Relaxed structures from a DFT study of Au on Ge's site in GeSi3 (P-4m2)

They can include metastable forms and reference structures, such as a clean host or a free molecule. Learned potentials proposed many of the starting structures, and made any amorphous part.

A periodic cell (AuGe11Si36, charge -1), relaxed in r2SCAN:
48
Lattice="-3.8855 -7.7711 -5.4926 3.8855 -7.7711 5.4926 -7.7711 3.8855 5.4926" pbc="T T T"
Si -1.922 -9.725 -2.707
Si -5.848 -5.806 -2.713
Si -1.945 -5.805 -2.717
Si -1.945 -11.705 -1.42
Si -5.84 -7.759 -1.382
Si -1.918 -7.764 -1.395
Si -5.807 -3.855 -1.375
Si -1.92 -3.835 -1.404
Ge -0.021 -11.807 0.008
Ge -7.776 -7.775 0.026
Ge -3.871 -7.758 -0.008
Ge -7.762 -3.874 -0.027
Ge -3.857 -3.871 0.006
Si 0.001 -9.778 1.378
Si -3.884 -9.714 1.379
Si -7.778 -5.811 1.401
Si -3.894 -5.825 1.403
Si -0.019 -5.763 1.364
Si -7.79 -1.945 1.401
Si -3.877 -1.922 1.399
Si -0.024 -13.756 1.503
Si 0.036 -1.79 1.478
Si -5.806 -9.755 2.73
Si -1.94 -9.717 2.729
Si -1.948 -5.819 2.736
Si 1.897 -5.847 2.708
Si -5.835 -1.931 2.74
Si -5.844 -5.844 2.754
Si -1.93 -1.925 2.759
Si -5.815 -11.688 4.08
Si -5.857 -7.815 4.079
Si -1.969 -7.773 4.076
Si 1.939 -7.765 4.063
Si -5.827 -3.885 4.079
Si -1.949 -3.888 4.089
Si -5.814 0.026 4.076
Ge -0.002 -7.796 5.422
Ge -3.912 -7.781 5.478
Ge -7.762 -3.883 5.499
Ge -3.888 -3.894 5.496
Ge 0.004 -3.898 5.482
Ge -7.753 0.143 5.49
Si 0.02 -5.867 6.854
Si -3.881 -5.847 6.896
Si -3.893 -1.957 6.911
Si -5.844 -5.813 8.205
Si -1.898 -5.818 8.195
Au -3.889 -3.874 10.9

A periodic cell (AuGe11Si36, charge -1, atomic moments summing to 1 μB), relaxed in r2SCAN:
48
Lattice="-3.8855 -7.7711 -5.4926 3.8855 -7.7711 5.4926 -7.7711 3.8855 5.4926" pbc="T T T"
Au -3.882 -7.769 -5.477
Si -1.943 -9.734 -2.705
Si -5.821 -5.81 -2.72
Si -1.937 -5.792 -2.703
Si -1.921 -11.69 -1.396
Si -5.834 -7.767 -1.4
Si -1.925 -7.763 -1.401
Si -5.862 -3.871 -1.377
Si -1.943 -3.852 -1.376
Ge 0.006 -11.722 0.025
Ge -3.877 -7.759 -0.008
Ge -7.846 -3.873 -0.011
Ge -3.901 -3.872 0.019
Ge -0.006 -3.822 0.029
Si -3.875 -9.709 1.378
Si 0.004 -9.741 1.381
Si -7.802 -5.82 1.396
Si -3.891 -5.828 1.405
Si -0.001 -5.807 1.385
Si -7.798 -1.935 1.396
Si -3.872 -1.926 1.406
Si 0.016 -13.638 1.481
Si 0.008 -1.902 1.478
Si -5.823 -9.716 2.699
Si -1.937 -9.722 2.738
Si -5.849 -5.832 2.739
Si -1.938 -5.829 2.744
Si -5.839 -1.929 2.732
Si -1.938 -1.959 2.776
Si -5.89 -11.656 4.016
Si 2.023 -7.785 4.011
Si -5.842 -7.791 4.07
Si -1.913 -7.781 4.076
Si -5.829 -3.882 4.073
Si -1.945 -3.903 4.104
Si -5.852 0.019 4.076
Ge 0.081 -7.784 5.449
Ge -3.877 -7.785 5.458
Ge -7.763 -3.882 5.493
Ge -3.895 -3.898 5.492
Ge 0.014 -3.899 5.493
Ge -3.902 0.013 5.479
Si -3.888 -5.857 6.868
Si 0.031 -5.851 6.876
Si -3.894 -1.934 6.865
Si -5.833 -5.844 8.204
Si -1.927 -5.831 8.193
Si -5.835 -1.946 8.209

A periodic cell (AuGe11Si36, charge +1), relaxed in r2SCAN:
48
Lattice="-3.8855 -7.7711 -5.4926 3.8855 -7.7711 5.4926 -7.7711 3.8855 5.4926" pbc="T T T"
Au -3.876 -7.76 -5.45
Si -1.922 -9.722 -2.664
Si -5.85 -5.817 -2.677
Si -1.914 -5.8 -2.665
Si -1.915 -11.692 -1.369
Si -5.843 -7.764 -1.355
Si -1.922 -7.763 -1.353
Si -5.903 -3.863 -1.355
Si -1.977 -3.845 -1.344
Ge -3.865 -11.67 0.01
Ge -3.882 -7.751 0.017
Ge -7.917 -3.878 0.022
Ge -3.935 -3.872 0.048
Ge -0.011 -3.783 0.018
Si 0.009 -9.758 1.407
Si -3.865 -9.715 1.385
Si -7.814 -5.828 1.414
Si -3.894 -5.828 1.431
Si 0 -5.791 1.412
Si -7.803 -1.927 1.405
Si -3.876 -1.927 1.43
Si 0.007 -13.629 1.571
Si 0.001 -1.898 1.563
Si -5.837 -9.691 2.666
Si -1.934 -9.733 2.744
Si -5.856 -5.829 2.742
Si -5.849 -1.929 2.737
Si -1.932 -5.823 2.755
Si -1.964 -1.948 2.817
Si -5.932 -11.66 3.947
Si 2.054 -7.78 3.956
Si -5.813 -7.794 4.063
Si -1.863 -7.786 4.07
Si -5.835 -3.883 4.074
Si -1.933 -3.91 4.125
Si -5.863 0.021 4.076
Ge -3.84 -7.804 5.44
Ge -7.732 -7.877 5.501
Ge 0.138 -7.783 5.481
Ge -7.749 -3.882 5.51
Ge -3.9 -3.896 5.479
Ge -3.925 0.024 5.481
Si -3.887 -5.868 6.832
Si -3.894 -1.93 6.839
Si 0.039 -5.839 6.889
Si -5.804 -5.882 8.188
Si -1.949 -5.864 8.159
Si -5.808 -1.906 8.193

A periodic cell (AuGe11Si36, charge +1, atomic moments summing to 0.9 μB), relaxed in r2SCAN:
48
Lattice="-3.8855 -7.7711 -5.4926 3.8855 -7.7711 5.4926 -7.7711 3.8855 5.4926" pbc="T T T"
Si -5.844 -5.833 -2.731
Si -1.948 -11.674 -1.401
Si -5.835 -7.771 -1.384
Si -1.941 -7.772 -1.392
Si -5.825 -3.875 -1.391
Si -1.955 -3.87 -1.403
Ge -3.884 -7.762 0
Ge -7.773 -3.889 0.007
Ge -3.885 -3.884 0.008
Si -3.882 -9.715 1.39
Si -0.002 -9.725 1.413
Si -7.772 -5.833 1.404
Si -3.888 -5.829 1.402
Si -0.005 -5.816 1.406
Si -7.77 -1.936 1.395
Si -3.886 -1.937 1.397
Si -0.009 -13.607 1.467
Si 0.001 -1.942 1.461
Si -5.828 -9.71 2.725
Si -1.946 -9.721 2.743
Si -5.831 -5.831 2.743
Si -1.945 -5.824 2.741
Si -5.83 -1.942 2.736
Si -9.703 -5.827 2.757
Si -9.699 -1.947 2.75
Si -1.956 -1.933 2.755
Si -5.8 -11.662 4.057
Si -5.819 -7.782 4.078
Si -1.942 -7.773 4.077
Si 1.92 -7.767 4.06
Si -5.827 -3.886 4.076
Si -1.941 -3.893 4.09
Si -5.82 0.004 4.075
Ge -7.766 -7.813 5.466
Ge -3.88 -7.777 5.479
Ge 0.001 -7.774 5.483
Ge -7.762 -3.884 5.477
Ge -3.888 -3.886 5.479
Ge -0.001 -3.882 5.486
Ge -7.767 0.039 5.456
Ge -3.896 0.001 5.498
Si -3.882 -5.832 6.875
Si 0.007 -5.824 6.882
Si -3.885 -1.95 6.882
Si -5.817 -5.845 8.214
Si -1.942 -5.838 8.211
Si -5.826 -1.926 8.214
Au -3.88 -3.885 10.97

A periodic cell (AuGe11Si36, charge -3), relaxed in r2SCAN:
48
Lattice="-3.8855 -7.7711 -5.4926 3.8855 -7.7711 5.4926 -7.7711 3.8855 5.4926" pbc="T T T"
Si -1.978 -9.743 -2.734
Si -5.794 -5.8 -2.747
Si -1.97 -5.768 -2.723
Si -1.934 -11.685 -1.396
Si -5.821 -7.769 -1.426
Si -1.929 -7.754 -1.441
Si -5.824 -3.882 -1.378
Si -1.899 -3.851 -1.382
Ge -7.755 -7.761 0.013
Ge -3.864 -7.749 -0.018
Ge -0.011 -7.726 -0.004
Ge -7.776 -3.854 -0.016
Ge -3.862 -3.858 0.003
Ge -0.032 -11.638 0.057
Ge 0.01 -3.817 0.065
Si 0.016 -13.585 1.409
Si -3.892 -9.692 1.384
Si -0.007 -9.679 1.379
Si -7.794 -5.802 1.406
Si -3.889 -5.813 1.399
Si 0.001 -5.787 1.39
Si -7.798 -1.932 1.418
Si -3.867 -1.912 1.399
Si 0.015 -1.843 1.389
Si -1.948 -9.714 2.747
Si 1.909 -9.688 2.75
Si -1.902 -1.964 2.743
Si -5.825 -1.929 2.747
Si -5.809 -9.752 2.76
Si 1.915 -5.869 2.76
Si -5.843 -5.844 2.756
Si -1.947 -5.84 2.752
Si -5.85 -11.663 4.109
Si -5.871 -7.794 4.105
Si -1.967 -7.785 4.102
Si 2.007 -7.788 4.096
Si -5.832 -3.884 4.086
Si -1.967 -3.899 4.095
Si -5.83 0.015 4.102
Ge 0.032 -7.771 5.43
Au -7.757 -11.584 5.491
Ge -3.915 -7.758 5.505
Ge -3.899 -3.885 5.519
Ge -0.007 -3.89 5.496
Si 0.021 -5.852 6.879
Si -3.893 -5.828 6.925
Si -3.892 -1.935 6.92
Si -1.902 -5.807 8.242

A periodic cell (AuGe11Si36, charge -2, atomic moments summing to 0.5 μB), relaxed in r2SCAN:
48
Lattice="-3.8855 -7.7711 -5.4926 3.8855 -7.7711 5.4926 -7.7711 3.8855 5.4926" pbc="T T T"
Si -1.953 -9.744 -2.723
Si -5.814 -5.812 -2.739
Si -1.954 -5.789 -2.721
Si -1.938 -11.706 -1.415
Si -5.83 -7.769 -1.41
Si -1.92 -7.766 -1.428
Si -5.811 -3.875 -1.383
Si -1.904 -3.843 -1.395
Ge -0.028 -11.763 0.032
Ge -7.765 -7.778 0.016
Ge -3.864 -7.764 -0.021
Ge -7.766 -3.872 -0.027
Ge -3.856 -3.875 0.001
Ge 0.016 -3.809 0.033
Si 0.009 -13.72 1.445
Si -0.007 -9.764 1.369
Si -3.883 -9.712 1.374
Si -7.79 -5.815 1.398
Si -3.893 -5.83 1.397
Si -0.011 -5.808 1.37
Si -7.792 -1.948 1.407
Si -3.871 -1.928 1.397
Si 0.014 -1.85 1.439
Si -5.799 -9.746 2.735
Si -1.943 -9.722 2.735
Si 1.912 -9.702 2.723
Si 1.902 -5.87 2.73
Si -5.846 -5.844 2.749
Si -1.948 -5.838 2.741
Si -5.829 -1.926 2.739
Si -1.924 -1.959 2.756
Si -5.83 -11.661 4.091
Si -5.867 -7.803 4.087
Si -1.968 -7.784 4.086
Si 1.973 -7.791 4.073
Si -5.824 -3.884 4.076
Si -1.96 -3.902 4.095
Si -5.823 0.024 4.086
Ge 0.015 -7.799 5.42
Ge -3.915 -7.78 5.488
Ge -7.77 -3.896 5.486
Ge -3.894 -3.904 5.512
Ge 0.002 -3.907 5.486
Si -3.887 -5.852 6.915
Si 0.021 -5.874 6.864
Si -3.892 -1.954 6.915
Si -1.899 -5.803 8.221
Au -3.881 -3.9 10.929

A periodic cell (AuGe11Si36, atomic moments summing to 0.5 μB), relaxed in r2SCAN:
48
Lattice="-3.8855 -7.7711 -5.4926 3.8855 -7.7711 5.4926 -7.7711 3.8855 5.4926" pbc="T T T"
Si -1.92 -9.721 -2.69
Si -5.841 -5.82 -2.703
Si -1.918 -5.806 -2.694
Si -1.932 -11.698 -1.4
Si -5.844 -7.765 -1.37
Si -1.922 -7.765 -1.374
Si -5.855 -3.866 -1.373
Si -1.954 -3.842 -1.38
Ge -3.88 -7.757 0.002
Ge -7.834 -3.879 -0.009
Ge -3.9 -3.873 0.022
Si 0.002 -9.766 1.385
Si -3.874 -9.715 1.379
Si -7.794 -5.821 1.403
Si -3.892 -5.827 1.411
Si -0.009 -5.78 1.384
Si -7.79 -1.936 1.393
Si -3.876 -1.923 1.406
Si 0.007 -13.683 1.532
Si 0.017 -1.856 1.521
Si -5.824 -9.719 2.691
Si -1.937 -9.727 2.734
Si -5.847 -5.834 2.742
Si -1.94 -5.821 2.741
Si -5.839 -1.931 2.732
Si -1.95 -1.938 2.785
Si -5.863 -11.669 4.008
Si 1.981 -7.774 3.993
Si -5.831 -7.802 4.065
Si -1.915 -7.779 4.069
Si -5.829 -3.884 4.072
Si -1.94 -3.9 4.103
Si -5.841 0.023 4.069
Ge 0.063 -7.784 5.448
Ge -7.76 -7.892 5.49
Ge -3.874 -7.79 5.453
Ge -7.755 -3.882 5.496
Ge -3.893 -3.895 5.483
Ge 0.014 -3.896 5.488
Ge -3.912 0.013 5.494
Ge -7.77 0.117 5.491
Si -3.884 -5.856 6.857
Si 0.03 -5.848 6.869
Si -3.894 -1.942 6.865
Si -5.829 -5.851 8.187
Si -1.926 -5.84 8.175
Si -5.841 -1.931 8.189
Au -3.897 -3.879 10.965

A periodic cell (AuGe23Si72, charge +1), relaxed in r2SCAN:
96
Lattice="7.7711 0 -10.9852 3.8855 11.6566 -5.4926 7.7711 3.8855 10.9852" pbc="T T T"
Si 9.691 9.74 -13.7
Si 9.728 7.754 -12.381
Si 13.604 11.663 -12.357
Si 9.705 11.671 -12.349
Au 7.76 0.094 -10.967
Ge 7.78 3.8 -10.975
Ge 11.657 7.771 -10.973
Ge 11.655 11.657 -10.964
Si 7.773 5.778 -9.581
Si 11.655 5.822 -9.58
Si 7.783 9.686 -9.612
Si 11.653 9.716 -9.569
Si 15.528 13.586 -9.611
Si 7.78 1.904 -9.411
Si 5.805 1.974 -8.164
Si 9.742 1.972 -8.162
Si 5.828 5.831 -8.233
Si 9.711 5.821 -8.238
Si 9.698 9.711 -8.237
Si 13.601 9.713 -8.241
Si 13.609 13.592 -8.236
Si 5.742 11.611 -7.012
Si 5.819 7.778 -6.891
Si 9.699 7.767 -6.896
Si 13.598 7.77 -6.909
Si 9.654 11.654 -6.889
Si 13.581 11.653 -6.892
Si 5.814 3.915 -6.849
Si 9.723 3.916 -6.85
Ge 3.871 3.927 -5.467
Ge 7.77 3.89 -5.469
Ge 11.673 3.891 -5.481
Ge 7.762 7.768 -5.49
Ge 11.657 7.767 -5.506
Ge 11.623 11.649 -5.494
Ge 7.653 11.654 -5.496
Ge 15.535 11.651 -5.501
Si 3.887 1.949 -4.089
Si 7.766 1.947 -4.068
Si 7.773 5.834 -4.075
Si 11.657 5.832 -4.093
Si 3.879 5.871 -4.068
Si 7.754 9.715 -4.094
Si 11.657 9.705 -4.096
Si 15.547 9.707 -4.101
Si 11.656 13.598 -4.097
Si 15.557 13.598 -4.102
Si 3.875 9.781 -4.02
Si 13.625 5.826 -2.779
Si 9.71 9.705 -2.762
Si 13.61 9.685 -2.758
Si 9.705 13.587 -2.767
Si 13.608 13.592 -2.767
Si 5.815 1.941 -2.734
Si 5.827 5.837 -2.739
Si 9.728 5.825 -2.741
Si 5.834 9.734 -2.721
Si 17.478 9.713 -2.745
Si 13.683 3.82 -1.537
Si 1.947 3.865 -1.394
Si 5.846 3.89 -1.396
Si 9.772 3.884 -1.406
Si 13.616 7.743 -1.398
Si 5.825 7.771 -1.386
Si 9.72 7.773 -1.404
Si 9.711 11.646 -1.424
Si 13.613 11.639 -1.433
Ge 3.895 3.881 -0.001
Ge 7.811 3.883 -0.003
Ge 11.776 3.877 -0.015
Ge 7.785 7.773 0.002
Ge 11.668 7.763 -0.006
Ge 7.784 11.636 -0.004
Ge 11.668 11.628 -0.044
Ge 15.546 11.622 -0.023
Si 11.66 13.574 1.34
Si 3.857 1.942 1.404
Si 7.783 5.827 1.4
Si 11.695 5.823 1.395
Si 7.783 9.711 1.411
Si 11.667 9.711 1.392
Si 5.832 5.823 2.735
Si 9.739 5.817 2.728
Si 9.733 9.708 2.744
Si 9.714 13.541 2.668
Si 13.595 13.562 2.682
Si 5.822 3.879 4.071
Si 9.72 3.88 4.073
Si 9.733 7.766 4.077
Si 9.711 11.655 4.089
Ge 7.77 3.876 5.461
Ge 11.637 3.882 5.503
Ge 7.778 7.779 5.457
Ge 11.644 11.744 5.502
Si 7.774 5.835 6.844
Si 9.692 5.839 8.204

A periodic cell (AuGe23Si72, atomic moments summing to 0.5 μB), relaxed in r2SCAN:
96
Lattice="7.7711 0 -10.9852 3.8855 11.6566 -5.4926 7.7711 3.8855 10.9852" pbc="T T T"
Si 9.739 9.737 -13.734
Si 9.736 7.759 -12.399
Si 9.712 11.666 -12.369
Si 13.603 11.661 -12.372
Au 7.781 0.08 -10.954
Ge 7.761 3.831 -10.963
Ge 11.659 7.764 -10.977
Ge 11.658 11.654 -10.972
Si 7.771 5.799 -9.59
Si 11.648 5.817 -9.582
Si 7.794 9.685 -9.624
Si 11.66 9.712 -9.575
Si 15.544 13.598 -9.592
Si 7.709 1.928 -9.461
Si 5.789 1.987 -8.16
Si 9.694 1.955 -8.204
Si 5.83 5.821 -8.235
Si 9.706 5.815 -8.24
Si 9.705 9.709 -8.246
Si 13.606 9.715 -8.24
Si 13.61 13.597 -8.235
Si 5.745 11.544 -6.984
Si 9.712 3.893 -6.87
Si 5.825 7.762 -6.897
Si 9.702 7.768 -6.905
Si 13.598 7.769 -6.909
Si 9.669 11.647 -6.889
Si 13.594 11.657 -6.889
Si 5.798 3.911 -6.84
Ge 3.861 3.914 -5.453
Ge 7.764 3.885 -5.476
Ge 11.659 3.89 -5.488
Ge 3.896 7.82 -5.468
Ge 7.767 7.763 -5.494
Ge 11.651 7.776 -5.516
Ge 7.675 11.634 -5.506
Ge 11.634 11.651 -5.496
Ge 15.549 11.661 -5.494
Si 3.871 1.933 -4.078
Si 7.768 1.942 -4.072
Si 7.771 5.829 -4.078
Si 11.646 5.845 -4.106
Si 3.878 5.851 -4.062
Si 7.769 9.707 -4.088
Si 11.66 9.71 -4.096
Si 15.549 9.714 -4.096
Si 3.948 9.759 -4.057
Si 11.657 13.599 -4.096
Si 15.574 13.615 -4.102
Si 13.597 5.85 -2.79
Si 9.717 9.703 -2.758
Si 13.607 9.703 -2.757
Si 9.696 13.584 -2.772
Si 13.616 13.604 -2.768
Si 5.814 1.932 -2.737
Si 1.939 5.813 -2.738
Si 5.83 5.827 -2.734
Si 9.721 5.828 -2.745
Si 5.854 9.704 -2.708
Si 13.681 3.903 -1.495
Si 1.928 3.849 -1.391
Si 5.836 3.88 -1.396
Si 9.757 3.889 -1.401
Si 5.842 7.76 -1.373
Si 9.72 7.771 -1.4
Si 13.609 7.765 -1.402
Si 9.713 11.648 -1.421
Si 13.614 11.654 -1.428
Ge 3.882 3.87 -0.002
Ge 7.798 3.884 -0.003
Ge 11.753 3.896 -0.018
Ge 7.79 7.77 0.018
Ge 11.664 7.769 -0.003
Ge 11.665 11.641 -0.036
Ge 15.559 11.632 -0.031
Ge 7.78 11.652 -0.003
Ge 15.535 15.536 0.005
Si 3.841 1.927 1.397
Si 7.78 5.825 1.41
Si 11.676 5.832 1.406
Si 7.787 9.722 1.414
Si 11.667 9.719 1.396
Si 11.661 13.58 1.36
Si 5.826 5.818 2.737
Si 9.727 5.827 2.741
Si 13.619 13.541 2.672
Si 9.728 13.595 2.712
Si 9.734 9.73 2.75
Si 5.817 3.874 4.074
Si 9.72 3.886 4.081
Si 9.725 7.781 4.084
Si 9.73 11.679 4.099
Ge 7.767 3.877 5.468
Ge 7.775 7.778 5.468
Si 7.767 5.835 6.859
Si 9.679 5.792 8.235

A periodic cell (AuGe23Si72, charge -1), relaxed in r2SCAN:
96
Lattice="7.7711 0 -10.9852 3.8855 11.6566 -5.4926 7.7711 3.8855 10.9852" pbc="T T T"
Si 9.787 9.733 -13.758
Si 9.732 7.767 -12.419
Si 13.615 11.646 -12.377
Si 9.71 11.654 -12.384
Ge 11.656 7.759 -10.985
Ge 11.661 11.652 -10.987
Si 7.764 5.804 -9.596
Si 11.649 5.809 -9.588
Si 7.798 9.675 -9.635
Si 11.662 9.708 -9.585
Si 15.565 13.612 -9.571
Si 7.643 1.874 -9.523
Si 9.651 1.909 -8.261
Si 9.708 9.712 -8.258
Si 5.778 1.982 -8.165
Si 9.704 5.807 -8.249
Si 13.61 9.719 -8.246
Si 5.797 3.909 -6.85
Si 9.7 3.854 -6.913
Si 5.83 7.759 -6.908
Si 9.691 7.769 -6.927
Si 13.601 7.774 -6.909
Si 5.764 11.51 -6.948
Si 9.699 11.643 -6.892
Si 13.614 11.661 -6.897
Ge 3.866 3.902 -5.456
Ge 7.768 3.877 -5.488
Ge 11.642 3.883 -5.506
Ge 3.914 7.834 -5.465
Ge 7.767 7.761 -5.495
Ge 11.633 7.789 -5.54
Ge 7.711 11.618 -5.528
Ge 11.66 11.66 -5.502
Ge 15.565 11.675 -5.495
Si 3.862 1.93 -4.076
Si 7.769 1.933 -4.081
Si 7.764 5.82 -4.085
Si 3.88 5.854 -4.078
Si 11.619 5.858 -4.147
Si 7.781 9.702 -4.087
Si 11.664 9.712 -4.106
Si 15.558 9.719 -4.101
Si 11.661 13.601 -4.097
Si 15.597 13.631 -4.109
Si 4.035 9.779 -4.04
Si 9.711 5.83 -2.753
Si 13.549 5.891 -2.834
Si 9.725 9.708 -2.758
Si 13.611 9.72 -2.765
Si 9.692 13.588 -2.773
Si 13.63 13.617 -2.774
Si 5.816 1.929 -2.743
Si 9.724 1.949 -2.746
Si 1.946 5.804 -2.737
Si 5.825 5.823 -2.734
Si 5.891 9.661 -2.671
Si 13.656 4.027 -1.473
Si 1.914 3.836 -1.397
Si 5.818 3.873 -1.401
Si 9.731 3.891 -1.4
Si 9.724 7.77 -1.404
Si 13.605 7.78 -1.418
Si 9.719 11.652 -1.418
Si 13.612 11.667 -1.433
Si 5.866 7.735 -1.345
Ge 3.867 3.86 -0.004
Ge 7.774 3.887 -0.009
Ge 11.717 3.913 -0.041
Au 15.53 3.886 -0.008
Ge 15.518 7.702 0.029
Ge 7.808 7.76 0.039
Ge 11.667 7.772 -0.004
Ge 15.562 11.625 -0.04
Ge 7.787 11.671 0.006
Ge 11.667 11.662 -0.023
Ge 15.54 15.533 0
Si 3.84 1.904 1.385
Si 7.784 5.813 1.421
Si 11.662 5.829 1.403
Si 7.794 9.728 1.413
Si 11.663 9.722 1.391
Si 11.662 13.595 1.385
Si 5.824 5.822 2.74
Si 13.597 9.703 2.747
Si 13.642 13.538 2.671
Si 9.726 5.834 2.752
Si 9.737 9.754 2.759
Si 9.74 13.677 2.76
Si 5.817 3.873 4.073
Si 9.719 3.888 4.083
Si 9.723 7.792 4.085
Si 9.745 11.716 4.096
Ge 7.766 3.882 5.475
Ge 7.777 7.775 5.479
Si 7.767 5.83 6.877
Si 9.684 5.756 8.261

A periodic cell (AuGe23Si72, charge +1), relaxed in r2SCAN:
96
Lattice="7.7711 0 -10.9852 3.8855 11.6566 -5.4926 7.7711 3.8855 10.9852" pbc="T T T"
Si 9.689 9.713 -13.68
Si 9.712 7.749 -12.367
Si 9.704 11.66 -12.349
Si 13.608 11.656 -12.35
Au 7.778 0.028 -10.978
Ge 7.774 3.791 -10.971
Ge 11.651 7.769 -10.968
Ge 11.657 11.658 -10.962
Si 7.768 5.783 -9.57
Si 11.654 5.819 -9.577
Si 7.775 9.689 -9.601
Si 11.648 9.713 -9.569
Si 15.534 13.592 -9.602
Si 7.766 1.887 -9.441
Si 5.805 1.954 -8.175
Si 9.732 1.953 -8.178
Si 9.71 5.823 -8.232
Si 9.695 9.711 -8.235
Si 13.599 9.716 -8.242
Si 13.611 13.596 -8.234
Si 5.751 11.638 -7.033
Si 5.827 3.912 -6.864
Si 9.717 3.904 -6.862
Si 5.819 7.779 -6.891
Si 9.704 7.77 -6.897
Si 13.601 7.769 -6.913
Si 9.652 11.653 -6.895
Si 13.58 11.652 -6.896
Ge 3.88 3.928 -5.485
Ge 7.77 3.89 -5.468
Ge 11.671 3.89 -5.487
Ge 7.764 7.767 -5.492
Ge 11.658 7.775 -5.513
Ge 3.878 7.864 -5.482
Ge 7.654 11.654 -5.5
Ge 11.621 11.651 -5.494
Ge 15.535 11.652 -5.499
Si 7.769 1.943 -4.071
Si 3.894 1.966 -4.103
Si 7.776 5.833 -4.074
Si 11.654 5.838 -4.108
Si 3.883 5.881 -4.068
Si 7.745 9.711 -4.097
Si 11.653 9.702 -4.098
Si 15.545 9.703 -4.104
Si 11.659 13.594 -4.099
Si 15.565 13.596 -4.103
Si 3.881 9.776 -3.974
Si 13.616 5.851 -2.799
Si 9.704 9.707 -2.766
Si 13.607 9.696 -2.759
Si 9.706 13.589 -2.764
Si 13.614 13.596 -2.764
Si 5.817 1.946 -2.736
Si 5.834 5.842 -2.734
Si 9.731 5.831 -2.743
Si 5.844 9.716 -2.698
Si 17.474 9.709 -2.741
Si 13.684 3.874 -1.538
Si 1.947 3.867 -1.399
Si 5.846 3.888 -1.399
Si 9.775 3.884 -1.408
Si 5.831 7.762 -1.368
Si 9.714 7.773 -1.406
Si 13.61 7.753 -1.403
Si 9.709 11.644 -1.426
Si 13.61 11.642 -1.43
Ge 3.895 3.882 0.001
Ge 7.813 3.885 -0.003
Ge 11.776 3.883 -0.013
Ge 7.785 7.767 0.015
Ge 11.663 7.765 -0.008
Ge 7.79 11.642 0.007
Ge 11.661 11.63 -0.043
Ge 15.532 11.61 -0.003
Ge 15.526 15.539 0.013
Si 11.658 13.57 1.343
Si 3.859 1.937 1.399
Si 7.785 5.818 1.405
Si 11.688 5.823 1.393
Si 7.781 9.708 1.413
Si 11.664 9.709 1.391
Si 5.832 5.823 2.738
Si 9.737 5.822 2.733
Si 9.731 9.722 2.743
Si 9.725 13.569 2.688
Si 13.59 13.558 2.689
Si 13.593 9.712 2.752
Si 5.823 3.876 4.071
Si 9.722 3.879 4.072
Si 9.733 7.773 4.069
Si 9.715 11.667 4.088
Ge 7.774 3.876 5.463
Ge 7.782 7.78 5.455
Si 7.775 5.835 6.839
Si 9.705 5.848 8.19

A periodic cell (AuGe23Si72, atomic moments summing to 0.5 μB), relaxed in r2SCAN:
96
Lattice="7.7711 0 -10.9852 3.8855 11.6566 -5.4926 7.7711 3.8855 10.9852" pbc="T T T"
Si 9.706 5.811 -13.722
Si 9.729 9.716 -13.708
Si 9.722 7.753 -12.388
Si 9.705 11.656 -12.361
Si 13.609 11.651 -12.358
Ge 7.759 3.796 -10.964
Ge 11.656 7.762 -10.974
Ge 7.762 11.651 -10.974
Ge 11.658 11.654 -10.969
Si 7.764 5.788 -9.584
Si 11.648 5.814 -9.579
Si 7.785 9.679 -9.616
Si 11.655 9.707 -9.574
Si 15.55 13.604 -9.583
Si 7.702 1.874 -9.479
Si 9.692 1.93 -8.215
Si 5.79 1.966 -8.169
Si 5.825 5.825 -8.232
Si 9.704 5.817 -8.236
Si 9.702 9.71 -8.245
Si 13.603 9.718 -8.24
Si 5.76 11.585 -7.003
Si 5.812 3.911 -6.859
Si 9.708 3.88 -6.885
Si 5.822 7.773 -6.896
Si 9.7 7.77 -6.908
Si 13.599 7.77 -6.91
Si 9.673 11.646 -6.894
Si 13.595 11.658 -6.894
Ge 3.877 3.92 -5.471
Ge 7.768 3.886 -5.477
Ge 11.658 3.889 -5.493
Ge 7.766 7.765 -5.492
Ge 11.647 7.783 -5.521
Ge 3.896 7.85 -5.468
Ge 7.682 11.64 -5.514
Ge 11.636 11.654 -5.497
Ge 15.548 11.661 -5.495
Si 7.771 1.94 -4.076
Si 3.883 1.955 -4.092
Si 7.773 5.827 -4.078
Si 11.638 5.848 -4.123
Si 3.881 5.87 -4.068
Si 7.758 9.708 -4.093
Si 11.656 9.708 -4.098
Si 15.547 9.709 -4.1
Si 11.659 13.595 -4.097
Si 15.578 13.61 -4.104
Si 3.944 9.776 -3.99
Si 13.587 5.869 -2.812
Si 9.709 9.709 -2.76
Si 13.605 9.712 -2.756
Si 9.698 13.589 -2.767
Si 13.62 13.607 -2.765
Si 5.82 1.937 -2.739
Si 9.725 1.947 -2.741
Si 5.832 5.831 -2.733
Si 9.723 5.831 -2.744
Si 5.865 9.689 -2.681
Si 13.671 3.948 -1.501
Si 1.933 3.85 -1.397
Si 5.834 3.879 -1.399
Si 9.755 3.888 -1.4
Si 5.848 7.746 -1.358
Si 9.716 7.772 -1.403
Si 13.604 7.767 -1.41
Si 9.709 11.648 -1.42
Si 13.61 11.656 -1.425
Au 0.013 0.007 0
Ge 3.883 3.874 0
Ge 7.794 3.888 -0.001
Ge 11.749 3.899 -0.021
Ge 7.794 7.764 0.028
Ge 11.663 7.769 -0.004
Ge 11.659 11.643 -0.032
Ge 15.548 11.613 -0.018
Ge 7.786 11.656 0.013
Si 3.848 1.923 1.394
Si 7.782 5.817 1.415
Si 11.67 5.827 1.401
Si 7.786 9.716 1.416
Si 11.664 9.714 1.394
Si 11.662 13.58 1.363
Si 5.826 5.822 2.741
Si 9.728 5.83 2.745
Si 13.618 13.549 2.68
Si 9.738 13.62 2.726
Si 9.733 9.74 2.754
Si 5.82 3.874 4.075
Si 9.721 3.884 4.08
Si 9.73 7.784 4.078
Si 9.731 11.691 4.096
Ge 7.769 3.879 5.471
Ge 7.779 7.78 5.466
Si 7.772 5.835 6.856
Si 9.7 5.808 8.217
